Relaxed structures from a DFT study of CH3CHOH adsorbed on Ni(111)

They can include metastable forms and reference structures, such as a clean host or a free molecule. Learned potentials proposed many of the starting structures, and made any amorphous part.

A slab (C2H5Ni64O, net moment 39.1 μB), relaxed in rev-vdW-DF2 with the first 32 atoms held:
72
Lattice="9.8909 0 0 -4.9455 8.5658 0 0 0 22.5" pbc="T T F"
Ni 0 0 6
Ni 2.473 0 6
Ni 4.946 0 6
Ni 7.418 0 6
Ni -1.236 2.141 6
Ni 1.236 2.141 6
Ni 3.709 2.141 6
Ni 6.182 2.141 6
Ni -2.473 4.283 6
Ni 0 4.283 6
Ni 2.473 4.283 6
Ni 4.946 4.283 6
Ni -3.709 6.424 6
Ni -1.236 6.424 6
Ni 1.236 6.424 6
Ni 3.709 6.424 6
Ni 0 1.428 8.019
Ni 2.473 1.428 8.019
Ni 4.946 1.428 8.019
Ni 7.418 1.428 8.019
Ni -1.236 3.569 8.019
Ni 1.236 3.569 8.019
Ni 3.709 3.569 8.019
Ni 6.182 3.569 8.019
Ni -2.473 5.71 8.019
Ni 0 5.71 8.019
Ni 2.473 5.71 8.019
Ni 4.946 5.71 8.019
Ni -3.709 7.852 8.019
Ni -1.236 7.852 8.019
Ni 1.236 7.852 8.019
Ni 3.709 7.852 8.019
Ni 1.237 0.71 10.02
Ni 3.711 0.712 10.03
Ni 6.186 0.709 10.02
Ni 8.661 0.733 10.049
Ni -0.002 2.854 10.047
Ni 2.475 2.857 10.024
Ni 4.946 2.856 10.025
Ni 7.426 2.854 10.037
Ni -1.23 4.988 10.05
Ni 1.228 4.988 10.049
Ni 3.714 5 10.023
Ni -2.47 7.133 10.027
Ni 0.005 7.133 10.025
Ni 2.48 7.139 10.024
Ni 4.949 7.139 10.03
Ni 6.2 4.989 10.052
Ni 0 0.01 12.024
Ni 1.264 2.116 12.002
Ni 3.707 2.136 12.03
Ni 6.144 2.114 12.001
Ni 2.499 4.282 12.018
Ni 4.93 4.283 12.024
Ni -3.711 6.429 12.029
Ni -1.239 6.449 12.009
Ni 1.252 6.442 12.021
Ni 3.714 6.43 12.027
Ni -2.474 8.563 12.03
Ni -0.002 8.561 12.025
Ni 2.476 8.565 12.017
Ni 8.624 2.17 12.139
Ni 0.052 4.301 12.088
Ni 7.391 4.265 12.083
C -1.551 3.209 13.815
H 7.554 4.027 13.908
O -0.32 3.955 14.103
H 0.377 3.303 14.339
H 7.046 1.77 14.774
H 8.771 1.378 14.924
C 8.045 2.206 14.921
H 8.074 2.713 15.902

A slab (C2H5Ni64O, net moment 39 μB), relaxed in rev-vdW-DF2 with the first 32 atoms held:
72
Lattice="9.8909 0 0 -4.9455 8.5658 0 0 0 22.5" pbc="T T F"
Ni 0 0 6
Ni 2.473 0 6
Ni 4.946 0 6
Ni 7.418 0 6
Ni -1.236 2.141 6
Ni 1.236 2.141 6
Ni 3.709 2.141 6
Ni 6.182 2.141 6
Ni -2.473 4.283 6
Ni 0 4.283 6
Ni 2.473 4.283 6
Ni 4.946 4.283 6
Ni -3.709 6.424 6
Ni -1.236 6.424 6
Ni 1.236 6.424 6
Ni 3.709 6.424 6
Ni 0 1.428 8.019
Ni 2.473 1.428 8.019
Ni 4.946 1.428 8.019
Ni 7.418 1.428 8.019
Ni -1.236 3.569 8.019
Ni 1.236 3.569 8.019
Ni 3.709 3.569 8.019
Ni 6.182 3.569 8.019
Ni -2.473 5.71 8.019
Ni 0 5.71 8.019
Ni 2.473 5.71 8.019
Ni 4.946 5.71 8.019
Ni -3.709 7.852 8.019
Ni -1.236 7.852 8.019
Ni 1.236 7.852 8.019
Ni 3.709 7.852 8.019
Ni 3.703 0.707 10.041
Ni 6.186 0.713 10.019
Ni 8.663 0.715 10.027
Ni 0.004 2.855 10.031
Ni 2.475 2.853 10.028
Ni 4.951 2.85 10.025
Ni 7.426 2.856 10.027
Ni -1.234 5.011 10.047
Ni 1.238 4.995 10.027
Ni 3.712 4.995 10.031
Ni 6.187 4.993 10.02
Ni -0.011 7.128 10.041
Ni 2.472 7.139 10.028
Ni 4.949 7.139 10.024
Ni 1.255 0.702 10.063
Ni -2.462 7.138 10.053
Ni 4.984 0.012 11.989
Ni 7.424 0.004 12.025
Ni 9.873 0 12.023
Ni -1.234 2.144 12.03
Ni 6.188 2.145 12.028
Ni 1.234 2.156 12.027
Ni 3.717 2.157 12.014
Ni -2.47 4.278 12.015
Ni -0.001 4.289 12.027
Ni 2.474 4.284 12.029
Ni 4.944 4.277 12.025
Ni 1.244 6.423 12.018
Ni 3.702 6.422 12.027
Ni 6.152 6.404 11.994
Ni 2.47 0.001 12.129
Ni -1.239 6.436 12.194
C -1.589 6.841 14.069
O -2.134 8.198 14.145
H 3.553 0.252 14.325
H -2.437 6.199 14.354
H 0.433 7.317 14.728
H -0.059 5.629 14.971
C -0.415 6.668 15.004
H -0.72 6.901 16.042

A slab (C2H5Ni64O, net moment 38.9 μB), relaxed in rev-vdW-DF2 with the first 32 atoms held:
72
Lattice="9.8909 0 0 -4.9455 8.5658 0 0 0 22.5" pbc="T T F"
Ni 0 0 6
Ni 2.473 0 6
Ni 4.946 0 6
Ni 7.418 0 6
Ni -1.236 2.141 6
Ni 1.236 2.141 6
Ni 3.709 2.141 6
Ni 6.182 2.141 6
Ni -2.473 4.283 6
Ni 0 4.283 6
Ni 2.473 4.283 6
Ni 4.946 4.283 6
Ni -3.709 6.424 6
Ni -1.236 6.424 6
Ni 1.236 6.424 6
Ni 3.709 6.424 6
Ni 0 1.428 8.019
Ni 2.473 1.428 8.019
Ni 4.946 1.428 8.019
Ni 7.418 1.428 8.019
Ni -1.236 3.569 8.019
Ni 1.236 3.569 8.019
Ni 3.709 3.569 8.019
Ni 6.182 3.569 8.019
Ni -2.473 5.71 8.019
Ni 0 5.71 8.019
Ni 2.473 5.71 8.019
Ni 4.946 5.71 8.019
Ni -3.709 7.852 8.019
Ni -1.236 7.852 8.019
Ni 1.236 7.852 8.019
Ni 3.709 7.852 8.019
Ni 1.243 0.713 10.03
Ni 3.717 0.713 10.029
Ni 6.188 0.729 10.048
Ni 8.658 0.711 10.019
Ni 4.964 2.845 10.041
Ni 0.004 2.855 10.027
Ni 2.482 2.855 10.029
Ni 1.236 4.997 10.028
Ni 3.712 4.995 10.017
Ni 6.195 4.989 10.04
Ni -2.466 7.135 10.028
Ni 0.004 7.139 10.031
Ni 2.473 7.139 10.026
Ni 4.948 7.133 10.024
Ni 7.416 2.854 10.054
Ni -1.247 4.984 10.063
Ni 2.481 0 12.029
Ni 4.953 0.006 12.027
Ni -1.199 2.12 12.001
Ni 1.252 2.138 12.028
Ni 3.711 2.139 12.021
Ni 0.025 4.282 12.025
Ni 2.474 4.286 12.027
Ni 4.911 4.296 11.984
Ni -3.71 6.44 12.014
Ni -1.227 6.437 12.028
Ni 1.24 6.426 12.028
Ni 3.711 6.427 12.026
Ni -4.934 8.558 12.021
Ni 2.477 8.558 12.011
Ni -2.462 4.281 12.128
Ni 6.2 2.154 12.198
C 6.453 2.614 14.076
O 7.048 3.955 14.148
H 6.328 4.613 14.27
H 8.37 1.675 14.505
H 5.43 2.668 14.483
H 6.945 0.652 14.818
C 7.331 1.68 14.876
H 7.349 1.996 15.935

A slab (C2H5Ni64O, net moment 39.1 μB), relaxed in rev-vdW-DF2 with the first 32 atoms held:
72
Lattice="9.8909 0 0 -4.9455 8.5658 0 0 0 22.5" pbc="T T F"
Ni 0 0 6
Ni 2.473 0 6
Ni 4.946 0 6
Ni 7.418 0 6
Ni -1.236 2.141 6
Ni 1.236 2.141 6
Ni 3.709 2.141 6
Ni 6.182 2.141 6
Ni -2.473 4.283 6
Ni 0 4.283 6
Ni 2.473 4.283 6
Ni 4.946 4.283 6
Ni -3.709 6.424 6
Ni -1.236 6.424 6
Ni 1.236 6.424 6
Ni 3.709 6.424 6
Ni 0 1.428 8.019
Ni 2.473 1.428 8.019
Ni 4.946 1.428 8.019
Ni 7.418 1.428 8.019
Ni -1.236 3.569 8.019
Ni 1.236 3.569 8.019
Ni 3.709 3.569 8.019
Ni 6.182 3.569 8.019
Ni -2.473 5.71 8.019
Ni 0 5.71 8.019
Ni 2.473 5.71 8.019
Ni 4.946 5.71 8.019
Ni -3.709 7.852 8.019
Ni -1.236 7.852 8.019
Ni 1.236 7.852 8.019
Ni 3.709 7.852 8.019
Ni 1.242 0.722 10.039
Ni 3.715 0.713 10.028
Ni 6.189 0.714 10.029
Ni 8.66 0.727 10.04
Ni 7.438 2.845 10.05
Ni 4.952 2.851 10.031
Ni -1.234 4.993 10.02
Ni 1.242 4.992 10.027
Ni 3.714 4.989 10.028
Ni 6.187 4.989 10.026
Ni -2.471 7.136 10.024
Ni 0.007 7.136 10.03
Ni 2.482 7.139 10.03
Ni 4.95 7.133 10.018
Ni 0.002 2.846 10.054
Ni 2.461 2.844 10.063
Ni 3.73 2.135 12.028
Ni 6.194 2.138 12.029
Ni -2.474 4.284 12.012
Ni 0.003 4.317 11.999
Ni 2.488 4.296 12.024
Ni 4.952 4.279 12.028
Ni -3.702 6.417 12.026
Ni -1.233 6.431 12.021
Ni 1.245 6.431 12.028
Ni 3.716 6.416 12.027
Ni -2.455 8.55 12.014
Ni 4.945 8.524 11.983
Ni 0.009 8.564 12.03
Ni 2.475 8.562 12.019
Ni 1.244 2.145 12.13
Ni -1.212 2.139 12.197
O 0.774 1.982 14.148
C -0.688 2.11 14.077
H 1.001 1.035 14.278
H 8.757 1.187 14.479
H -0.583 4.239 14.521
H 7.722 3.485 14.824
C -1.083 3.325 14.884
H -0.8 3.181 15.943

A slab (C2H5Ni64O, net moment 38.9 μB), relaxed in rev-vdW-DF2 with the first 32 atoms held:
72
Lattice="9.8909 0 0 -4.9455 8.5658 0 0 0 22.5" pbc="T T F"
Ni 0 0 6
Ni 2.473 0 6
Ni 4.946 0 6
Ni 7.418 0 6
Ni -1.236 2.141 6
Ni 1.236 2.141 6
Ni 3.709 2.141 6
Ni 6.182 2.141 6
Ni -2.473 4.283 6
Ni 0 4.283 6
Ni 2.473 4.283 6
Ni 4.946 4.283 6
Ni -3.709 6.424 6
Ni -1.236 6.424 6
Ni 1.236 6.424 6
Ni 3.709 6.424 6
Ni 0 1.428 8.019
Ni 2.473 1.428 8.019
Ni 4.946 1.428 8.019
Ni 7.418 1.428 8.019
Ni -1.236 3.569 8.019
Ni 1.236 3.569 8.019
Ni 3.709 3.569 8.019
Ni 6.182 3.569 8.019
Ni -2.473 5.71 8.019
Ni 0 5.71 8.019
Ni 2.473 5.71 8.019
Ni 4.946 5.71 8.019
Ni -3.709 7.852 8.019
Ni -1.236 7.852 8.019
Ni 1.236 7.852 8.019
Ni 3.709 7.852 8.019
Ni 1.242 0.709 10.027
Ni 3.71 0.71 10.03
Ni 6.179 0.712 10.023
Ni 8.659 0.707 10.028
Ni 0.004 2.852 10.031
Ni 2.479 2.852 10.03
Ni 7.42 2.85 10.021
Ni -1.23 4.998 10.015
Ni 1.244 4.996 10.028
Ni 3.725 4.989 10.049
Ni 6.182 5.001 10.05
Ni -2.483 7.126 10.05
Ni -0.001 7.138 10.028
Ni 2.478 7.135 10.023
Ni 4.962 7.127 10.044
Ni 4.951 2.869 10.057
Ni 0.003 0.008 12.014
Ni 7.413 0.003 12.022
Ni -1.23 2.135 12.03
Ni 1.239 2.137 12.028
Ni 3.705 2.129 12.027
Ni 6.196 2.124 12.017
Ni -2.43 4.261 11.984
Ni 0.008 4.279 12.026
Ni 2.458 4.277 12.022
Ni -1.232 6.42 12.018
Ni 1.231 6.424 12.026
Ni 3.683 6.447 12.003
Ni -2.473 8.557 12.027
Ni 0 8.563 12.028
Ni 4.946 4.283 12.126
Ni 6.171 6.41 12.2
O 5.308 4.614 14.149
C 5.911 5.951 14.077
H 6.025 3.952 14.267
H -2.956 5.89 14.48
H 4.001 6.9 14.515
H -4.458 7.915 14.822
C 5.041 6.89 14.881
H 5.026 6.572 15.94
